Relaxed point defects in LiAuO2 (P42/mmc)

Each is one defect in a periodic cell, named by the atoms that it adds and removes. Nearby atoms may have rearranged, and its site needn't be the most stable one. Unless it was free, the lattice is the bulk crystal's, which may come from another functional.

One Au vacancy (Au19Li20O40, charge -3), loosely relaxed in r2SCAN:
79
Lattice="3.1077 9.323 0 9.323 -3.1077 0 3.1077 3.1077 -9.6742" pbc="T T T"
Au 10.727 1.546 -9.67
O 6.106 1.555 -8.359
O 12.544 4.655 -8.358
O 6.269 7.777 -8.366
O 9.343 7.768 -8.363
O 12.416 7.763 -8.363
O 6.165 10.865 -8.366
O 9.145 1.545 -8.339
O 6.618 4.668 -8.259
O 9.505 4.653 -8.344
O 12.026 1.538 -8.238
Li 9.332 0.025 -7.257
Li 12.412 3.047 -7.319
Li 3.073 3.15 -7.308
Li 9.318 3.101 -7.28
Li 6.222 3.17 -7.329
Li 6.233 6.162 -7.324
Li 9.308 6.177 -7.266
Li 12.426 6.196 -7.25
Li 9.32 9.339 -7.253
Li 6.207 9.323 -7.248
O 4.651 3.119 -6.17
O 4.663 6.241 -6.169
O 10.872 -0.038 -6.104
O 7.758 3.108 -6.135
O 10.875 3.08 -6.124
O 7.763 6.227 -6.135
O 10.868 6.219 -6.135
O 4.653 9.326 -6.123
O 7.763 9.343 -6.141
O 10.874 9.308 -6.132
Au 4.667 4.674 -4.88
Au 7.766 4.666 -4.853
Au 1.552 1.54 -4.798
Au 10.883 1.531 -4.828
Au 4.657 1.577 -4.849
Au 7.769 1.554 -4.838
Au 10.867 4.648 -4.841
Au 4.661 7.769 -4.839
Au 7.781 7.781 -4.836
Au 10.884 7.763 -4.823
O 4.666 0.027 -3.553
O 4.669 3.145 -3.573
O 4.673 6.21 -3.555
O 7.783 -0.002 -3.541
O 10.892 -0.013 -3.508
O 7.775 3.122 -3.544
O 10.886 3.086 -3.536
O 7.781 6.21 -3.542
O 10.886 6.203 -3.542
O 4.663 9.296 -3.509
Li 6.222 0.006 -2.397
Li 3.126 0.061 -2.356
Li 3.148 3.064 -2.37
Li 6.21 3.081 -2.419
Li 9.33 3.091 -2.424
Li 3.119 6.214 -2.429
Li 6.223 6.233 -2.427
Li 9.34 6.251 -2.411
Li 12.414 6.267 -2.354
Li 9.318 -0.064 -2.349
O 8.929 -1.563 -1.415
O 3.517 1.569 -1.437
O 6.398 1.562 -1.337
O 9.436 1.551 -1.32
O 3.162 4.671 -1.311
O 6.234 4.667 -1.314
O 9.307 4.661 -1.313
O 3.057 7.759 -1.312
O 6.107 7.774 -1.318
O 9.147 7.777 -1.333
Au 7.89 1.534 -0.003
Au 4.817 1.555 -0.008
Au 1.627 4.602 -0.004
Au 4.694 4.656 -0.001
Au 7.771 4.659 -0.001
Au 10.849 4.661 -0.002
Au 4.591 7.824 -0.002
Au 7.656 7.784 -0.001

One Au vacancy (Au19Li20O40, charge -2, atomic moments summing to 0.9 μB), loosely relaxed in r2SCAN:
79
Lattice="3.1077 9.323 0 9.323 -3.1077 0 3.1077 3.1077 -9.6742" pbc="T T T"
Au 10.782 1.555 -9.669
O 9.194 1.546 -8.355
O 6.135 1.552 -8.365
O 9.454 4.653 -8.362
O 12.515 4.655 -8.366
O 6.256 7.772 -8.373
O 9.339 7.765 -8.368
O 12.42 7.763 -8.367
O 6.179 10.867 -8.371
O 6.588 4.662 -8.256
O 12.055 1.541 -8.238
Li 9.331 0.02 -7.259
Li 3.081 3.131 -7.294
Li 6.223 3.146 -7.311
Li 9.318 3.103 -7.278
Li 12.414 3.069 -7.302
Li 6.23 6.178 -7.308
Li 9.309 6.182 -7.267
Li 12.428 6.199 -7.254
Li 6.206 9.32 -7.255
Li 9.318 9.332 -7.258
O 4.653 3.114 -6.16
O 4.661 6.233 -6.157
O 10.868 -0.025 -6.103
O 7.766 3.103 -6.125
O 10.869 3.097 -6.118
O 7.766 6.225 -6.126
O 10.869 6.213 -6.134
O 4.655 9.327 -6.123
O 7.762 9.328 -6.141
O 10.872 9.318 -6.133
Au 4.66 1.565 -4.851
Au 4.668 4.669 -4.871
Au 1.553 1.544 -4.806
Au 10.883 1.542 -4.826
Au 7.769 1.554 -4.838
Au 7.768 4.663 -4.845
Au 10.867 4.653 -4.839
Au 4.661 7.768 -4.839
Au 7.781 7.775 -4.838
Au 10.882 7.766 -4.833
O 4.672 0.009 -3.56
O 7.775 0.003 -3.552
O 4.673 3.131 -3.574
O 4.672 6.209 -3.554
O 10.883 6.204 -3.551
O 10.888 -0.008 -3.517
O 7.777 3.112 -3.543
O 10.887 3.102 -3.535
O 7.78 6.216 -3.543
O 4.666 9.304 -3.52
Li 3.127 0.038 -2.374
Li 6.223 0.003 -2.399
Li 9.318 -0.041 -2.367
Li 3.138 3.082 -2.383
Li 6.211 3.085 -2.417
Li 9.331 3.096 -2.419
Li 3.12 6.216 -2.422
Li 6.221 6.229 -2.423
Li 9.34 6.246 -2.41
Li 12.419 6.251 -2.369
O 8.955 -1.557 -1.42
O 3.487 1.565 -1.438
O 6.348 1.559 -1.322
O 9.407 1.553 -1.314
O 3.149 4.67 -1.306
O 6.23 4.665 -1.31
O 9.312 4.663 -1.31
O 3.071 7.764 -1.305
O 6.136 7.773 -1.312
O 9.198 7.775 -1.315
Au 7.858 1.542 -0.004
Au 4.761 1.552 -0.007
Au 1.607 4.607 -0.002
Au 4.689 4.661 -0.001
Au 7.771 4.662 -0.002
Au 10.854 4.661 -0.001
Au 4.612 7.824 -0.002
Au 7.686 7.782 0

One interstitial O atom (Au20Li20O41, charge -2), loosely relaxed in r2SCAN:
81
Lattice="3.1077 9.323 0 9.323 -3.1077 0 3.1077 3.1077 -9.6742" pbc="T T T"
Au 13.979 4.687 -9.671
O 9.341 1.535 -8.45
O 6.156 10.836 -8.481
O 9.379 10.788 -8.488
O 12.428 1.645 -8.434
O 9.337 4.649 -8.415
O 6.277 4.712 -8.439
O 12.42 4.685 -8.383
O 6.203 7.783 -8.368
O 9.3 7.75 -8.375
O 12.384 7.758 -8.419
Li 2.929 3.126 -7.482
Li 6.418 3.073 -7.492
Li 9.355 3.078 -7.319
Li 9.303 6.192 -7.285
Li 12.443 6.241 -7.283
Li 12.402 9.323 -7.32
Li 12.498 3.146 -7.232
Li 6.175 6.226 -7.224
Li 9.249 9.318 -7.243
Li 6.263 9.362 -7.23
O 4.68 2.885 -7.132
O 10.854 0.092 -6.204
O 7.793 3.031 -6.207
O 10.887 3.148 -6.194
O 7.765 6.12 -6.182
O 10.87 6.218 -6.187
O 10.863 9.288 -6.195
O 4.665 9.445 -6.188
O 4.672 6.397 -6.08
O 7.768 9.185 -6.055
O 4.598 3.063 -5.725
Au 10.89 -1.444 -4.881
Au 7.754 1.506 -4.892
Au 10.892 1.614 -4.885
Au 7.748 4.566 -4.888
Au 10.877 4.681 -4.878
Au 10.872 7.753 -4.882
Au 7.758 7.62 -4.819
Au 4.662 7.94 -4.825
Au 4.659 1.406 -4.576
Au 4.67 4.817 -4.611
O 7.776 -0.029 -3.578
O 10.872 0.098 -3.568
O 7.775 3.027 -3.58
O 10.876 3.142 -3.567
O 10.878 6.22 -3.569
O 7.753 6.059 -3.543
O 4.665 9.493 -3.538
O 4.664 3.102 -3.375
O 4.655 6.56 -3.412
O 7.764 9.014 -3.408
Li 9.331 0.029 -2.457
Li 9.31 3.105 -2.458
Li 9.309 6.182 -2.467
Li 12.44 6.255 -2.451
Li 6.237 -0.053 -2.445
Li 3.094 3.147 -2.421
Li 6.234 3.1 -2.426
Li 6.207 6.222 -2.442
Li 3.102 6.27 -2.433
Li 6.198 9.307 -2.431
O 9.232 4.653 -1.356
O 9.377 7.727 -1.377
O 9.358 -1.515 -1.342
O 6.264 1.52 -1.345
O 3.13 1.564 -1.339
O 9.332 1.567 -1.321
O 3.09 4.705 -1.298
O 6.181 4.664 -1.314
O 3.087 7.815 -1.345
O 6.217 7.762 -1.344
Au 7.792 -1.538 -0.062
Au 4.694 1.574 -0.064
Au 10.827 4.645 -0.075
Au 7.799 7.726 -0.097
Au 4.656 7.753 -0.057
Au 1.583 1.577 -0.03
Au 7.786 1.551 -0.025
Au 4.642 4.675 -0.001
Au 7.724 4.66 -0.023

One interstitial O atom (Au20Li20O41, charge -1, atomic moments summing to 0.9 μB), loosely relaxed in r2SCAN:
81
Lattice="3.1077 9.323 0 9.323 -3.1077 0 3.1077 3.1077 -9.6742" pbc="T T T"
Au 4.667 7.785 -9.672
O 9.334 1.542 -8.451
O 6.275 4.722 -8.457
O 6.169 10.834 -8.459
O 9.373 10.807 -8.484
O 12.426 1.626 -8.438
O 9.334 4.657 -8.426
O 12.434 4.675 -8.384
O 6.211 7.777 -8.369
O 9.308 7.761 -8.383
O 12.411 7.756 -8.418
Li 6.498 3.097 -7.513
Li 2.963 3.119 -7.443
Li 9.353 3.092 -7.316
Li 9.293 6.199 -7.286
Li 12.425 6.23 -7.282
Li 12.369 9.323 -7.321
Li 12.476 3.131 -7.244
Li 6.171 6.214 -7.231
Li 6.23 9.344 -7.234
Li 9.236 9.332 -7.246
O 4.769 2.98 -7.091
O 10.794 0.063 -6.2
O 7.792 3.057 -6.181
O 10.876 3.141 -6.189
O 7.753 6.144 -6.163
O 10.855 6.216 -6.183
O 10.833 9.301 -6.185
O 4.638 9.406 -6.173
O 4.652 6.324 -6.073
O 7.736 9.236 -6.052
O 4.277 3.081 -5.779
Au 10.858 -1.475 -4.884
Au 7.746 1.517 -4.88
Au 10.864 1.599 -4.89
Au 7.757 4.594 -4.871
Au 10.883 4.675 -4.88
Au 10.865 7.757 -4.882
Au 7.77 7.663 -4.816
Au 4.671 7.885 -4.826
Au 4.616 1.45 -4.622
Au 4.644 4.769 -4.646
O 7.787 -0.023 -3.581
O 10.871 0.069 -3.582
O 7.789 3.048 -3.572
O 10.903 3.134 -3.575
O 10.901 6.215 -3.577
O 4.687 9.453 -3.551
O 7.787 6.095 -3.542
O 4.66 3.103 -3.388
O 4.711 6.457 -3.444
O 7.813 9.098 -3.434
Li 9.336 0.022 -2.455
Li 9.337 3.102 -2.456
Li 9.343 6.182 -2.462
Li 12.454 6.247 -2.454
Li 6.267 -0.041 -2.433
Li 3.079 3.143 -2.415
Li 6.247 3.104 -2.42
Li 6.251 6.218 -2.42
Li 3.127 6.259 -2.433
Li 6.224 9.315 -2.432
O 9.368 7.731 -1.368
O 9.351 -1.527 -1.34
O 6.272 1.528 -1.345
O 3.118 1.566 -1.343
O 9.346 1.563 -1.315
O 3.098 4.699 -1.3
O 6.191 4.663 -1.304
O 9.27 4.651 -1.343
O 3.09 7.806 -1.336
O 6.21 7.77 -1.339
Au 7.788 -1.542 -0.061
Au 4.692 1.577 -0.076
Au 10.844 4.648 -0.06
Au 7.794 7.738 -0.093
Au 1.577 1.576 -0.037
Au 7.795 1.551 -0.025
Au 4.645 4.669 -0.001
Au 7.745 4.659 -0.022
Au 4.654 7.761 -0.049

One interstitial Au atom (Au21Li20O40, charge +3), loosely relaxed in r2SCAN:
81
Lattice="3.1077 9.323 0 9.323 -3.1077 0 3.1077 3.1077 -9.6742" pbc="T T T"
O 12.478 1.618 -8.412
O 9.286 1.676 -8.366
O 6.372 4.722 -8.369
O 9.422 4.702 -8.366
O 12.468 4.664 -8.362
O 9.234 7.731 -8.368
O 12.285 7.712 -8.372
O 6.19 7.771 -8.365
O 6.176 10.811 -8.417
O 9.37 10.753 -8.366
Li 9.308 0.019 -7.265
Li 6.231 3.09 -7.268
Li 9.315 3.2 -7.186
Li 6.252 6.25 -7.186
Li 9.316 6.218 -7.207
Li 12.394 6.188 -7.184
Li 9.32 9.232 -7.18
Li 12.43 3.2 -7.141
Li 6.212 9.24 -7.142
Li 3.106 3.113 -6.994
O 10.827 0.004 -6.128
O 4.709 3.102 -6.14
O 7.755 3.12 -6.149
O 10.865 3.111 -6.117
O 4.677 6.218 -6.138
O 7.782 6.228 -6.105
O 10.855 6.212 -6.116
O 4.642 9.33 -6.131
O 7.768 9.315 -6.11
O 10.887 9.313 -6.149
Au 7.769 1.557 -4.869
Au 4.689 4.661 -4.851
Au 1.558 1.556 -4.838
Au 4.679 1.553 -4.834
Au 10.868 1.558 -4.831
Au 7.773 4.663 -4.839
Au 10.858 4.665 -4.827
Au 4.68 7.769 -4.847
Au 7.776 7.769 -4.809
Au 10.869 7.774 -4.844
O 7.779 0.011 -3.568
O 4.693 3.114 -3.562
O 7.765 3.098 -3.573
O 4.681 6.215 -3.561
O 4.661 0.012 -3.53
O 10.905 -0.004 -3.546
O 10.871 3.109 -3.54
O 7.792 6.206 -3.53
O 10.838 6.224 -3.538
O 4.72 9.322 -3.549
Li 12.441 6.201 -2.684
Li 6.227 0.094 -2.498
Li 9.335 0.085 -2.536
Li 3.154 3.139 -2.494
Li 6.232 3.108 -2.47
Li 9.295 3.076 -2.492
Li 3.117 6.128 -2.535
Li 6.232 6.126 -2.492
Li 9.316 6.236 -2.41
Li 6.24 9.308 -2.414
O 9.372 -1.484 -1.262
O 6.177 -1.427 -1.312
O 3.263 1.615 -1.308
O 6.314 1.595 -1.309
O 9.359 1.555 -1.313
O 6.125 4.624 -1.312
O 9.175 4.604 -1.309
O 3.08 4.662 -1.315
O 3.07 7.709 -1.267
O 6.262 7.65 -1.313
Au 4.665 -1.553 -0.002
Au 7.647 -1.16 -0.002
Au 0.005 0.004 -0.002
Au 4.81 1.589 -0.001
Au 7.837 1.637 -0.001
Au 1.797 1.871 0
Au 10.643 4.348 -0.005
Au 4.603 4.581 -0.003
Au 7.629 4.63 -0.003
Au 1.558 4.664 -0.002
Au 4.794 7.377 -0.003

One interstitial Au atom (Au21Li20O40, charge +1), loosely relaxed in r2SCAN:
81
Lattice="3.1077 9.323 0 9.323 -3.1077 0 3.1077 3.1077 -9.6742" pbc="T T T"
Au 4.71 7.793 -9.67
Au 7.816 7.752 -9.658
Au 10.915 7.791 -9.654
O 12.388 1.888 -8.644
O 9.337 1.595 -8.503
O 6.229 4.685 -8.518
O 6.199 10.7 -8.454
O 6.215 1.54 -8.426
O 9.352 4.681 -8.429
O 12.478 4.732 -8.383
O 6.259 7.707 -8.374
O 9.365 7.775 -8.358
O 12.523 7.807 -8.367
Li 6.387 3.12 -7.377
Li 9.184 0.136 -7.316
Li 9.407 3.125 -7.324
Au 3.727 3.71 -7.279
Li 6.24 6.156 -7.272
Li 9.329 6.207 -7.278
Li 9.287 9.34 -7.259
Li 12.492 3.253 -7.197
Li 12.387 6.218 -7.248
Li 14.216 7.989 -7.247
Li 6.315 9.16 -7.206
O 7.874 3.101 -6.193
O 7.79 6.209 -6.157
O 10.865 6.224 -6.152
O 10.828 9.33 -6.168
O 10.718 0.002 -6.064
O 10.92 3.119 -6.141
O 4.737 6.221 -6.057
O 7.788 9.326 -6.056
O 4.672 9.411 -6.115
O 5.014 3.051 -5.914
Au 7.795 1.561 -4.886
Au 7.829 4.639 -4.885
Au 10.904 4.682 -4.855
Au 10.866 7.782 -4.868
Au 10.883 1.589 -4.817
Au 7.784 7.726 -4.822
Au 4.699 7.806 -4.81
Au 10.842 -1.514 -4.733
Au 4.719 1.5 -4.693
Au 4.793 4.681 -4.694
O 7.762 0.019 -3.588
O 7.843 3.098 -3.586
O 10.941 3.137 -3.551
O 7.768 6.159 -3.566
O 10.884 6.235 -3.572
O 10.889 0.066 -3.487
O 4.692 6.276 -3.496
O 7.755 9.235 -3.482
O 4.674 9.339 -3.497
O 4.747 3.1 -3.419
Li 6.236 0.004 -2.454
Li 9.299 0.099 -2.46
Li 9.32 6.2 -2.489
Li 12.422 6.216 -2.461
Li 3.144 3.141 -2.413
Li 6.339 3.114 -2.396
Li 9.369 3.135 -2.447
Li 3.134 6.196 -2.417
Li 6.26 6.202 -2.408
Li 6.21 9.293 -2.423
O 9.315 -1.5 -1.466
O 3.171 1.541 -1.399
O 9.257 7.749 -1.412
O 3.123 7.764 -1.366
O 6.303 1.542 -1.335
O 9.381 1.613 -1.296
O 3.159 4.662 -1.282
O 6.273 4.668 -1.266
O 9.308 4.697 -1.331
O 6.186 7.764 -1.334
Au 7.729 -1.495 -0.19
Au 1.582 1.641 -0.199
Au 4.715 1.558 -0.082
Au 10.89 4.641 -0.096
Au 7.749 7.771 -0.073
Au 7.822 1.59 -0.016
Au 4.66 7.737 -0.05

One interstitial Au atom (Au21Li20O40, charge +2, atomic moments summing to 0.9 μB), loosely relaxed in r2SCAN:
81
Lattice="3.1077 9.323 0 9.323 -3.1077 0 3.1077 3.1077 -9.6742" pbc="T T T"
Au 7.811 7.765 -9.663
Au 10.914 7.791 -9.656
O 12.356 1.861 -8.617
O 9.326 1.617 -8.508
O 6.191 4.699 -8.476
O 6.217 1.551 -8.432
O 9.334 4.692 -8.422
O 12.466 4.728 -8.399
O 6.252 7.755 -8.384
O 9.365 7.783 -8.367
O 12.522 7.818 -8.368
O 6.217 10.809 -8.427
Li 6.417 3.11 -7.365
Li 9.213 0.16 -7.328
Li 9.4 3.138 -7.314
Au 3.683 3.656 -7.278
Li 6.255 6.196 -7.272
Li 9.328 6.222 -7.265
Li 12.369 6.202 -7.256
Li 14.134 7.911 -7.256
Li 9.327 9.341 -7.254
Li 12.469 3.273 -7.205
Li 6.356 9.188 -7.201
O 7.874 3.1 -6.171
O 10.882 9.33 -6.159
O 10.828 0.011 -6.101
O 10.917 3.115 -6.141
O 4.728 6.192 -6.091
O 7.792 6.21 -6.142
O 10.87 6.222 -6.143
O 4.688 9.394 -6.138
O 7.827 9.32 -6.047
O 5.003 3.023 -5.936
Au 7.812 1.555 -4.87
Au 7.826 4.639 -4.869
Au 10.898 4.677 -4.853
Au 10.886 7.783 -4.862
Au 1.566 1.583 -4.76
Au 10.898 1.592 -4.82
Au 7.791 7.722 -4.81
Au 4.689 7.788 -4.841
Au 4.744 1.486 -4.69
Au 4.789 4.664 -4.721
O 7.779 0.013 -3.577
O 7.833 3.096 -3.575
O 10.929 3.126 -3.554
O 7.76 6.159 -3.555
O 10.885 6.23 -3.573
O 10.913 0.049 -3.508
O 4.675 6.257 -3.532
O 7.758 9.242 -3.474
O 4.676 9.327 -3.536
O 4.747 3.098 -3.433
Li 6.247 0.01 -2.451
Li 9.32 0.086 -2.467
Li 9.323 6.189 -2.493
Li 12.425 6.222 -2.469
Li 3.151 3.138 -2.411
Li 6.327 3.107 -2.389
Li 9.362 3.124 -2.445
Li 3.127 6.202 -2.417
Li 6.244 6.184 -2.417
Li 6.204 9.294 -2.427
O 9.311 -1.505 -1.448
O 3.139 1.535 -1.366
O 9.259 7.742 -1.415
O 3.125 7.776 -1.362
O 6.26 1.543 -1.314
O 9.365 1.599 -1.296
O 3.153 4.668 -1.285
O 6.272 4.66 -1.266
O 9.325 4.684 -1.321
O 6.177 7.753 -1.341
Au 7.71 -1.484 -0.191
Au 1.563 1.656 -0.169
Au 4.687 1.564 -0.052
Au 10.894 4.675 -0.091
Au 4.668 7.752 -0.055
Au 7.747 7.778 -0.083
Au 7.801 1.591 -0.017
Au 1.593 4.699 -0.006

O in place of one Li atom (Au20Li19O41, charge +1, atomic moments summing to 1.8 μB), loosely relaxed in r2SCAN:
80
Lattice="3.1077 9.323 0 9.323 -3.1077 0 3.1077 3.1077 -9.6742" pbc="T T T"
Au 10.88 4.664 -9.655
Au 7.766 7.762 -9.654
Au 4.657 7.762 -9.648
O 12.439 1.692 -8.494
O 6.226 10.723 -8.5
O 9.338 1.57 -8.416
O 12.429 4.646 -8.354
O 6.197 4.663 -8.406
O 9.317 4.659 -8.374
O 12.453 7.736 -8.405
O 6.212 7.761 -8.357
O 9.333 7.758 -8.375
O 9.315 10.86 -8.423
Li 12.346 9.318 -7.394
Li 6.155 3.098 -7.323
Li 9.292 3.108 -7.259
Li 6.186 6.198 -7.251
Li 9.31 6.21 -7.252
Li 9.317 9.323 -7.265
Li 12.408 3.094 -7.2
Li 12.429 6.202 -7.243
Li 6.21 9.32 -7.208
O 2.581 3.098 -6.947
O 7.707 3.107 -6.163
O 10.899 9.329 -6.157
O 10.793 -0.006 -6.086
O 4.663 3.095 -6.075
O 10.834 3.115 -6.092
O 4.641 6.194 -6.094
O 7.746 6.213 -6.148
O 10.865 6.216 -6.13
O 4.648 9.304 -6.079
O 7.776 9.326 -6.126
Au 7.755 1.562 -4.864
Au 7.746 4.656 -4.863
Au 10.881 7.784 -4.852
Au 4.658 1.538 -4.814
Au 10.854 1.595 -4.776
Au 4.652 4.639 -4.801
Au 10.862 4.688 -4.821
Au 4.66 7.736 -4.801
Au 7.772 7.758 -4.849
Au 4.652 10.83 -4.769
O 7.786 0.015 -3.566
O 7.754 3.105 -3.566
O 7.767 6.201 -3.564
O 4.682 -0.018 -3.547
O 10.875 0 -3.505
O 4.658 3.086 -3.51
O 10.868 3.129 -3.508
O 4.659 6.184 -3.515
O 10.879 6.245 -3.547
O 4.679 9.298 -3.502
Li 9.315 6.218 -2.456
Li 3.147 -0.006 -2.428
Li 6.238 0.004 -2.429
Li 9.313 0.03 -2.416
Li 3.109 3.104 -2.394
Li 6.223 3.102 -2.404
Li 9.287 3.111 -2.412
Li 3.109 6.187 -2.397
Li 6.232 6.198 -2.421
Li 12.418 6.218 -2.429
O 9.325 -1.545 -1.351
O 3.104 7.766 -1.353
O 3.124 1.53 -1.307
O 6.227 1.547 -1.283
O 9.324 1.566 -1.274
O 3.101 4.651 -1.267
O 6.206 4.662 -1.282
O 9.311 4.685 -1.311
O 6.228 7.774 -1.324
O 9.323 7.756 -1.32
Au 7.773 -1.539 -0.055
Au 1.56 1.552 -0.051
Au 10.877 4.64 -0.053
Au 4.667 7.751 -0.061
Au 4.666 1.546 -0.001
Au 7.767 4.656 -0.004
Au 7.773 7.769 -0.028

O in place of one Li atom (Au20Li19O41, charge -1), loosely relaxed in r2SCAN:
80
Lattice="3.1077 9.323 0 9.323 -3.1077 0 3.1077 3.1077 -9.6742" pbc="T T T"
Au 10.869 7.753 -9.653
Au 10.913 4.648 -9.64
Au 4.677 7.773 -9.624
Au 7.773 7.759 -9.636
O 12.43 1.888 -8.597
O 9.315 1.541 -8.457
O 6.231 4.662 -8.465
O 6.182 1.541 -8.396
O 9.346 4.641 -8.367
O 12.428 7.76 -8.37
O 6.188 10.883 -8.421
O 12.45 4.672 -8.322
O 6.227 7.787 -8.328
O 9.324 7.755 -8.347
O 3.098 4.229 -7.444
Li 9.394 0.01 -7.274
Li 6.137 3.109 -7.297
Li 9.328 3.061 -7.282
Li 6.201 6.183 -7.268
Li 9.322 6.191 -7.254
Li 9.304 9.329 -7.256
Li 12.449 6.235 -7.213
Li 6.203 9.411 -7.206
Li 12.43 3.127 -7.072
O 7.76 3.083 -6.191
O 7.761 6.182 -6.167
O 10.877 9.306 -6.177
O 10.826 3.099 -6.084
O 4.7 6.196 -6.078
O 10.864 6.199 -6.135
O 4.655 9.316 -6.065
O 7.776 9.308 -6.106
O 10.798 -0.044 -6.003
O 4.748 3.047 -6.021
Au 7.764 1.537 -4.886
Au 7.764 4.624 -4.883
Au 7.767 7.727 -4.851
Au 10.876 7.766 -4.859
Au 4.687 1.516 -4.771
Au 10.866 1.534 -4.781
Au 4.688 4.619 -4.789
Au 10.86 4.657 -4.817
Au 4.676 7.745 -4.786
Au 1.537 1.536 -4.745
O 7.768 0 -3.573
O 7.782 3.079 -3.577
O 7.752 6.158 -3.571
O 10.894 0.002 -3.465
O 4.697 3.078 -3.478
O 10.883 3.126 -3.503
O 4.659 6.192 -3.497
O 10.864 6.229 -3.545
O 7.766 9.231 -3.521
O 4.674 9.268 -3.475
Li 9.294 6.155 -2.455
Li 6.215 -0.043 -2.443
Li 9.309 0.039 -2.441
Li 3.145 3.099 -2.398
Li 6.26 3.073 -2.406
Li 9.319 3.091 -2.415
Li 3.108 6.199 -2.398
Li 6.216 6.166 -2.414
Li 12.418 6.195 -2.441
Li 6.236 9.246 -2.425
O 9.318 -1.536 -1.425
O 3.224 1.494 -1.374
O 9.226 7.699 -1.374
O 6.289 1.505 -1.298
O 9.351 1.551 -1.26
O 3.111 4.649 -1.255
O 6.207 4.62 -1.272
O 9.281 4.636 -1.299
O 6.18 7.715 -1.312
O 3.074 7.764 -1.313
Au 1.594 1.567 -0.153
Au 7.73 -1.55 -0.145
Au 4.716 1.52 -0.028
Au 10.86 4.657 -0.01
Au 7.726 7.737 -0.032
Au 4.62 7.762 -0.015

O in place of one Li atom (Au20Li19O41, charge -3), loosely relaxed in r2SCAN:
80
Lattice="3.1077 9.323 0 9.323 -3.1077 0 3.1077 3.1077 -9.6742" pbc="T T T"
Au 7.735 7.762 -9.653
Au 10.878 4.675 -9.649
Au 4.658 7.779 -9.639
O 12.486 1.624 -8.458
O 6.28 10.761 -8.526
O 9.358 1.598 -8.396
O 6.21 4.657 -8.404
O 9.304 4.668 -8.369
O 12.457 7.733 -8.443
O 9.283 7.753 -8.369
O 9.337 10.857 -8.436
O 12.431 4.663 -8.337
O 6.201 7.762 -8.326
Li 12.474 9.31 -7.394
Li 6.145 3.081 -7.306
Li 6.192 6.191 -7.258
Li 9.326 6.221 -7.269
Li 9.303 9.33 -7.3
Li 9.371 3.127 -7.238
Li 12.41 3.062 -7.215
Li 12.482 6.231 -7.234
Li 6.163 9.405 -7.219
O 11.281 -0.27 -7.067
O 7.76 3.115 -6.209
O 7.765 6.223 -6.175
O 10.884 6.277 -6.186
O 7.769 9.328 -6.158
O 10.877 9.39 -6.218
O 4.678 3.056 -6.112
O 10.883 3.239 -6.093
O 4.661 6.134 -6.131
O 4.655 9.213 -6.047
O 10.592 -0.078 -5.861
Au 7.771 1.59 -4.895
Au 7.765 4.657 -4.879
Au 7.774 7.765 -4.865
Au 10.882 7.841 -4.885
Au 4.65 1.53 -4.837
Au 4.655 4.583 -4.828
Au 10.881 4.776 -4.825
Au 4.668 7.653 -4.793
Au 10.877 1.654 -4.672
Au 4.627 10.764 -4.623
O 7.767 0.076 -3.57
O 7.762 3.101 -3.559
O 7.774 6.21 -3.568
O 4.682 -0.033 -3.54
O 4.663 3.048 -3.514
O 4.665 6.113 -3.499
O 10.883 6.327 -3.536
O 10.867 -0.015 -3.404
O 10.882 3.374 -3.427
O 4.7 9.091 -3.416
Li 6.234 0.01 -2.435
Li 9.307 0.045 -2.411
Li 3.106 3.101 -2.4
Li 6.215 3.104 -2.417
Li 9.32 3.153 -2.417
Li 3.109 6.209 -2.422
Li 6.23 6.178 -2.43
Li 9.328 6.239 -2.44
Li 12.431 6.205 -2.433
Li 6.268 9.277 -2.419
O 9.343 -1.54 -1.351
O 6.308 7.737 -1.356
O 3.136 7.763 -1.37
O 3.153 1.521 -1.341
O 6.224 1.552 -1.302
O 9.328 1.589 -1.273
O 3.088 4.662 -1.288
O 6.145 4.651 -1.306
O 9.319 4.702 -1.335
O 9.352 7.783 -1.324
Au 1.571 1.571 -0.056
Au 10.911 4.646 -0.069
Au 4.7 7.734 -0.098
Au 4.701 -1.556 -0.026
Au 7.812 -1.538 -0.025
Au 4.665 1.542 -0.013
Au 7.755 4.65 -0.023
